Relaxed structures: P3221 SiO2(01-11) on P21/c La2SiO5(100)

3 cells of SiO2(01-11) on 2 of La2SiO5(100), with [10-1-1] along [01-1]; the film is strained by +2.6% and +2.5% in the plane and −0.9% along its normal. The learned potential PET-MAD placed the film on the substrate, for up to three pairs of terminations. DFT then relaxed up to 6 Å on each side of the interface, with the rest of the substrate held and the rest of the film rigid, and the same atoms of each slab alone.

The interface (48 La, 228 O and 78 Si atoms), relaxed in r2SCAN+rVV10:
354
Lattice="7.0117 7.5015 0 -7.0117 7.5015 0 0 0 60.48" pbc="T T F"
O -0.318 1.685 7.94
O -1.631 4.184 7.89
La -3.935 4.416 7.909
La 3.077 4.416 7.909
La -0.429 6.833 7.907
O -5.136 7.061 7.887
O 1.875 7.061 7.887
O -0.318 9.187 7.94
O -3.824 9.559 7.93
O 3.188 9.559 7.93
O -1.63 11.686 7.89
La -0.429 14.335 7.907
Si -0.51 3.172 8.524
Si -4.016 8.075 8.52
Si 2.995 8.075 8.52
Si -0.51 10.673 8.524
O 0.812 4.177 8.557
O -2.695 7.069 8.556
O 4.316 7.069 8.556
O 0.812 11.678 8.557
O -0.756 2.931 10.168
O -3.881 4.634 10.16
O 3.131 4.634 10.16
O -0.374 6.611 10.159
O -4.261 8.322 10.163
O 2.751 8.322 10.163
O -0.756 10.433 10.168
O -0.374 14.112 10.159
La 0.793 4.695 11.043
La -2.714 6.557 11.041
La 4.298 6.557 11.041
La 0.793 12.196 11.043
La 0.518 1.007 11.286
La 0.518 8.509 11.286
La -2.987 10.243 11.29
La 4.025 10.243 11.29
O 1.755 2.817 12.173
O -1.486 4.762 12.24
O -4.991 6.491 12.24
O 2.02 6.491 12.24
O -1.751 8.428 12.171
O 5.261 8.428 12.171
O 1.755 10.319 12.173
O -1.486 12.263 12.24
O -2.892 3.22 13.752
Si -1.679 4.335 13.804
Si -5.185 6.917 13.804
Si 1.827 6.917 13.804
O -6.398 8.032 13.752
O 0.614 8.032 13.752
O -2.892 10.722 13.752
Si -1.679 11.837 13.804
O -0.413 3.47 14.382
O -3.919 7.782 14.382
O 3.093 7.782 14.382
O -0.413 10.972 14.382
La 1.922 2.596 14.599
La -1.583 8.656 14.599
La 5.428 8.656 14.599
La 1.922 10.098 14.599
O -1.917 5.607 14.759
O 1.589 5.646 14.759
O 5.095 5.607 14.759
O 1.589 13.147 14.759
O 0.286 1.856 16.389
O -3.22 9.396 16.389
O 0.286 9.357 16.389
O 3.791 9.396 16.389
La -0.048 4.905 16.549
La -3.554 6.347 16.549
La 3.458 6.347 16.549
La -0.048 12.407 16.549
O 2.288 4.032 16.767
O -1.218 7.221 16.767
O 5.793 7.221 16.767
O 2.288 11.533 16.767
Si 0.047 0.585 17.344
Si 0.047 8.086 17.344
Si -3.459 10.668 17.344
Si 3.553 10.668 17.344
O -2.246 4.281 17.396
O -5.751 6.971 17.396
O 1.26 6.971 17.396
O -2.246 11.783 17.396
O -0.149 0.994 18.921
O -0.149 8.495 18.921
O -3.655 10.259 18.921
O 3.356 10.259 18.921
O 0.116 4.699 18.977
O -3.39 6.553 18.977
O 3.622 6.553 18.977
O 0.116 12.201 18.977
La -2.149 4.686 19.87
La -5.655 6.566 19.87
La 1.357 6.566 19.87
La -2.149 12.187 19.87
La 1.062 2.816 20.072
La -2.444 8.437 20.072
La 4.567 8.437 20.072
La 1.062 10.317 20.072
O -1.203 2.802 20.965
O 2.568 4.744 21.021
O -0.938 6.508 21.021
O 6.074 6.508 21.021
O -4.709 8.45 20.965
O 2.303 8.45 20.965
O -1.203 10.304 20.965
O 2.568 12.246 21.021
O 1.158 3.22 22.546
O -2.348 8.032 22.546
O 4.664 8.032 22.546
O 1.158 10.722 22.546
Si 2.371 4.335 22.598
Si -1.135 6.917 22.598
Si 5.877 6.917 22.598
Si 2.371 11.837 22.598
O 0.131 0.281 23.175
O 0.131 7.782 23.175
O -3.375 10.972 23.175
O 3.637 10.972 23.175
La -1.04 2.596 23.393
La -4.545 8.656 23.393
La 2.466 8.656 23.393
La -1.04 10.098 23.393
O -4.879 5.607 23.552
O -1.373 5.646 23.552
O 2.132 5.607 23.552
O -1.373 13.147 23.552
O 0.83 1.895 25.183
O -2.676 9.357 25.183
O 0.829 9.396 25.183
O 4.335 9.357 25.183
La -3.01 4.905 25.343
La 4.002 4.905 25.343
La 0.496 6.347 25.343
La 0.496 13.848 25.343
O -0.674 4.032 25.56
O -4.18 7.221 25.56
O 2.831 7.221 25.56
O -0.674 11.533 25.56
Si 0.591 3.166 26.138
Si -2.915 8.086 26.138
Si 4.097 8.086 26.138
Si 0.591 10.668 26.138
O 1.804 4.281 26.189
O -1.702 6.971 26.189
O 5.31 6.971 26.189
O 1.804 11.783 26.189
O 0.367 2.78 27.728
O -3.084 8.485 27.713
O 3.923 8.534 27.697
O 0.379 10.289 27.713
O -2.815 4.677 27.774
O 4.162 4.655 27.791
O 0.581 6.472 27.789
O 0.637 14.031 27.762
La -1.645 6.544 28.676
La 5.355 6.513 28.714
La 1.641 8.416 28.741
La 1.892 12.225 28.65
La -1.904 2.778 28.809
La 1.861 4.651 28.792
La -1.887 10.317 28.818
La -5.413 8.409 28.919
O 2.946 6.616 29.469
O -0.659 0.87 29.654
O -3.957 6.556 29.697
O -0.554 8.444 29.696
O -4.053 10.218 29.651
O 2.823 10.299 29.717
O -0.195 12.41 30.12
O -0.497 5.023 30.353
Si 2.949 6.617 31.146
O -1.809 2.956 31.244
O -1.722 10.734 31.31
O 0.696 2.815 31.367
Si -3.985 6.793 31.35
O 4.511 6.957 31.4
Si -0.487 3.89 31.508
O 2.467 5.117 31.496
O -5.3 7.77 31.544
O 1.906 7.862 31.502
Si -0.446 11.731 31.576
O -2.712 7.782 31.659
La -0.487 8.453 31.904
O -4.013 5.327 32.021
La 6.338 8.2 31.976
La -4.035 10.263 32.011
La 2.997 10.463 32.047
O 0.648 10.645 32.098
O -0.431 12.976 32.733
O -0.545 4.277 33.134
O 4.558 8.963 33.595
O -2.793 10.986 33.839
O -1.541 7.642 34.182
Si -0.171 13.214 34.326
O 0.738 2.292 34.489
Si -0.277 3.616 34.588
O -6.649 7.257 34.608
O 2.863 5.597 34.828
O -4.15 8.226 34.814
O 2.778 10.383 34.791
O 1.011 12.266 34.862
Si 4.135 4.554 34.98
Si 4.22 9.579 35.007
O 0.189 9.772 35.016
O -1.543 13.008 35.135
O 0.809 7.316 35.2
Si -2.758 7.6 35.339
Si -0.441 8.32 35.285
Si -5.724 8.447 35.252
O -1.625 3.173 35.381
Si 1.368 10.823 35.449
O 0.443 4.72 35.5
Si 1.517 5.905 35.633
O -3.041 6.256 36.201
O -1.711 8.446 36.323
O 3.972 8.611 36.283
O -3.057 11.253 36.384
O -5.705 8.569 36.877
O 1.496 10.912 37.052
O 1.837 6.093 37.19
Si -2.919 5.973 37.825
Si 4.128 8.466 37.888
Si -2.919 10.982 37.948
O 0.003 12.872 38.042
O 0.086 2.993 38.074
O -1.772 4.874 38.11
O 0.111 7.968 38.087
O 5.26 7.343 38.151
Si 1.331 1.984 38.252
O -4.366 5.448 38.333
O -1.722 9.967 38.337
Si 1.339 11.98 38.268
Si 1.456 7.096 38.382
O -4.321 10.333 38.428
O 4.563 9.878 38.529
O -2.498 7.346 38.584
O 2.719 8.083 38.596
O 4.433 4.887 38.674
Si -1.29 3.472 38.758
Si -1.31 8.461 38.76
Si -1.338 13.418 38.782
O 1.191 6.105 39.611
O -5.82 8.606 39.611
O 1.191 11.106 39.611
O -1.003 3.601 40.345
O -1.003 8.602 40.345
O -1.003 13.603 40.345
Si 1.456 5.977 41.201
Si -5.556 8.478 41.201
Si 1.456 10.978 41.201
O -2.544 5.482 41.362
O 4.468 7.983 41.362
O -2.544 10.483 41.362
O 2.657 4.921 41.458
O -4.354 7.421 41.458
O 2.657 9.922 41.458
Si -1.236 4.556 41.624
Si 5.775 7.056 41.624
Si -1.236 9.556 41.624
O 1.887 2.419 41.787
O 1.887 7.42 41.787
O 1.887 12.421 41.787
O 0.076 0.474 41.888
O 0.076 5.476 41.888
O 0.076 10.476 41.888
Si 3.085 3.478 42.047
Si -3.926 5.979 42.047
Si 3.085 8.479 42.047
O -1.479 3.605 42.904
O 5.533 6.105 42.904
O -1.479 8.606 42.904
O 3.339 3.601 43.639
O -3.672 6.102 43.639
O 3.339 8.602 43.639
Si -1.214 3.477 44.494
Si -1.214 8.478 44.494
Si -1.214 13.479 44.494
O 1.798 5.482 44.656
O -5.214 7.983 44.656
O 1.798 10.483 44.656
O -0.013 2.421 44.752
O -0.013 7.421 44.752
O -0.013 12.422 44.752
Si 3.106 4.556 44.917
Si -3.906 7.056 44.917
Si 3.106 9.556 44.917
O -0.783 4.92 45.08
O 6.229 7.42 45.08
O -0.783 9.921 45.08
O -2.594 2.975 45.181
O 4.418 5.476 45.181
O -2.594 7.976 45.181
Si 0.415 0.978 45.34
Si 0.415 5.979 45.34
Si 0.415 10.98 45.34
O 2.863 3.605 46.198
O -4.149 6.105 46.198
O 2.863 8.606 46.198
O 0.669 1.101 46.932
O 0.669 6.102 46.932
O 0.669 11.103 46.932
O -0.821 3.077 47.79
Si 3.178 3.42 47.767
Si -3.834 5.921 47.767
O -0.821 8.078 47.79
Si 3.178 8.421 47.767
O -0.821 13.079 47.79
O -2.756 4.768 47.907
O 4.256 7.268 47.907
O -2.756 9.769 47.907
Si 0.346 2.044 48.178
Si 0.346 7.045 48.178
Si 0.346 12.046 48.178
O 3.654 4.81 48.389
O -3.358 7.311 48.389
O 3.654 9.811 48.389
Si -2.192 3.431 48.612
Si 4.819 5.932 48.612
Si -2.192 8.432 48.612
O 1.77 2.919 48.691
O 1.77 7.92 48.691
O 1.77 12.921 48.691
O -0.125 1.085 49.348
O -0.125 6.086 49.348
O -0.125 11.087 49.348
O -1.822 3.593 50.141
O 5.189 6.093 50.141
O -1.822 8.594 50.141
Si 2.024 3.228 50.623
Si -4.988 5.729 50.623
Si 2.024 8.229 50.623
O -3.429 5.536 50.694
O 3.583 8.036 50.694
O -3.429 10.537 50.694
O 1.487 4.699 50.8
O -5.525 7.2 50.8
O 1.487 9.7 50.8
Si 0.305 0.805 50.9
Si 0.305 5.806 50.9
Si 0.305 10.807 50.9
O 1.047 2.185 51.32
O 1.047 7.186 51.32
O 1.047 12.187 51.32
Si -2.325 4.487 51.472
Si 4.686 6.988 51.472
Si -2.325 9.488 51.472
O -0.971 5.41 51.746
O 6.041 7.911 51.746
O -0.971 10.411 51.746
O -2.956 3.695 52.621
O 4.056 6.196 52.621
O -2.956 8.696 52.621

The strained slab of P3221 SiO2(01-11) alone (108 O and 54 Si atoms), relaxed in r2SCAN+rVV10:
162
Lattice="7.0117 7.5015 0 -7.0117 7.5015 0 0 0 32" pbc="T T F"
O -1.638 2.639 6.715
O -1.63 7.62 6.703
O -2.304 11.176 6.735
O 0.215 4.779 7.538
O 0.347 9.76 7.496
O 2.794 5.518 7.603
O -4.177 8.11 7.596
Si -0.444 8.352 7.632
O 2.864 10.69 7.604
Si -0.463 3.337 7.69
O 0.791 7.315 7.717
O 0.746 2.278 7.785
Si 4.114 4.531 7.851
O 0.791 12.326 7.932
Si -2.684 7.616 7.979
Si 4.308 10.075 7.98
Si 1.319 5.838 8.126
Si 1.345 10.818 8.152
Si -5.532 8.492 8.389
O 5.256 5.639 8.536
O -6.638 7.296 8.465
Si -0.204 13.332 8.673
O -1.617 3.435 8.892
O -2.895 6.258 8.89
O -1.577 8.5 8.851
O 4.06 8.724 8.863
O -3.359 11.18 9.211
O 1.319 5.872 9.763
O 1.439 10.752 9.796
O -5.082 8.787 9.901
Si -2.876 6.007 10.501
Si 4.135 8.462 10.472
O 0.031 12.923 10.521
Si -2.986 11.016 10.743
O 0.104 2.99 10.822
O 5.35 7.418 10.819
O 0.103 7.996 10.827
O -4.369 5.428 10.916
Si 1.413 11.894 10.928
O -1.796 4.929 10.997
Si 1.346 6.963 10.954
O 2.733 7.834 10.973
O -1.782 9.974 11.035
Si 1.459 2.18 11.15
O 4.513 4.941 11.346
O -2.524 7.397 11.259
O 4.511 9.841 11.255
Si -1.317 3.457 11.458
Si -1.315 8.481 11.458
Si -1.334 13.497 11.479
O 2.686 3.133 11.577
O 1.198 6.114 12.316
O -5.813 8.615 12.316
O 1.198 11.115 12.316
O -0.996 3.61 13.05
O -0.996 8.611 13.05
O -0.996 13.612 13.05
Si 1.463 5.986 13.905
Si -5.549 8.486 13.905
Si 1.463 10.987 13.905
O -2.537 5.491 14.067
O 4.475 7.991 14.067
O -2.537 10.492 14.067
O 2.664 4.93 14.163
O -4.348 7.43 14.163
O 2.664 9.931 14.163
Si -1.229 4.564 14.329
Si 5.782 7.065 14.329
Si -1.229 9.565 14.329
O 1.894 2.428 14.492
O 1.894 7.429 14.492
O 1.894 12.43 14.492
O 0.083 0.483 14.593
O 0.083 5.484 14.593
O 0.083 10.485 14.593
Si 3.092 3.487 14.752
Si -3.92 5.988 14.752
Si 3.092 8.488 14.752
O -1.472 3.614 15.609
O 5.54 6.114 15.609
O -1.472 8.615 15.609
O 3.346 3.61 16.343
O -3.666 6.111 16.343
O 3.346 8.611 16.343
Si -1.207 3.485 17.199
Si -1.207 8.486 17.199
Si -1.207 13.487 17.199
O 1.805 5.491 17.36
O -5.207 7.991 17.36
O 1.805 10.492 17.36
O -0.006 2.429 17.456
O -0.006 7.43 17.456
O -0.006 12.431 17.456
Si 3.112 4.564 17.622
Si -3.899 7.065 17.622
Si 3.112 9.565 17.622
O -0.776 4.929 17.785
O 6.236 7.429 17.785
O -0.776 9.93 17.785
O -2.587 2.984 17.886
O 4.425 5.484 17.886
O -2.587 7.985 17.886
Si 0.422 0.987 18.045
Si 0.422 5.987 18.045
Si 0.422 10.989 18.045
O 2.87 3.614 18.902
O -4.141 6.114 18.902
O 2.87 8.615 18.902
O 0.676 1.109 19.637
O 0.676 6.111 19.637
O 0.676 11.111 19.637
O -0.814 3.086 20.495
Si 3.185 3.429 20.472
Si -3.827 5.93 20.472
O -0.814 8.087 20.495
Si 3.185 8.43 20.472
O -0.814 13.088 20.495
O -2.749 4.777 20.611
O 4.263 7.277 20.611
O -2.749 9.778 20.611
Si 0.353 2.053 20.883
Si 0.353 7.054 20.883
Si 0.353 12.055 20.883
O 3.661 4.819 21.094
O -3.351 7.319 21.094
O 3.661 9.82 21.094
Si -2.185 3.44 21.317
Si 4.827 5.941 21.317
Si -2.185 8.441 21.317
O 1.777 2.928 21.396
O 1.777 7.929 21.396
O 1.777 12.93 21.396
O -0.118 1.094 22.053
O -0.118 6.095 22.053
O -0.118 11.096 22.053
O -1.815 3.602 22.845
O 5.196 6.102 22.845
O -1.815 8.603 22.845
Si 2.031 3.237 23.328
Si -4.981 5.737 23.328
Si 2.031 8.238 23.328
O -3.422 5.545 23.399
O 3.59 8.045 23.399
O -3.422 10.546 23.399
O 1.494 4.708 23.505
O -5.518 7.208 23.505
O 1.494 9.709 23.505
Si 0.312 0.814 23.605
Si 0.312 5.815 23.605
Si 0.312 10.816 23.605
O 1.054 2.194 24.025
O 1.054 7.195 24.025
O 1.054 12.196 24.025
Si -2.318 4.496 24.177
Si 4.693 6.996 24.177
Si -2.318 9.497 24.177
O -0.964 5.419 24.451
O 6.048 7.92 24.451
O -0.964 10.42 24.451
O -2.949 3.704 25.326
O 4.063 6.204 25.326
O -2.949 8.705 25.326
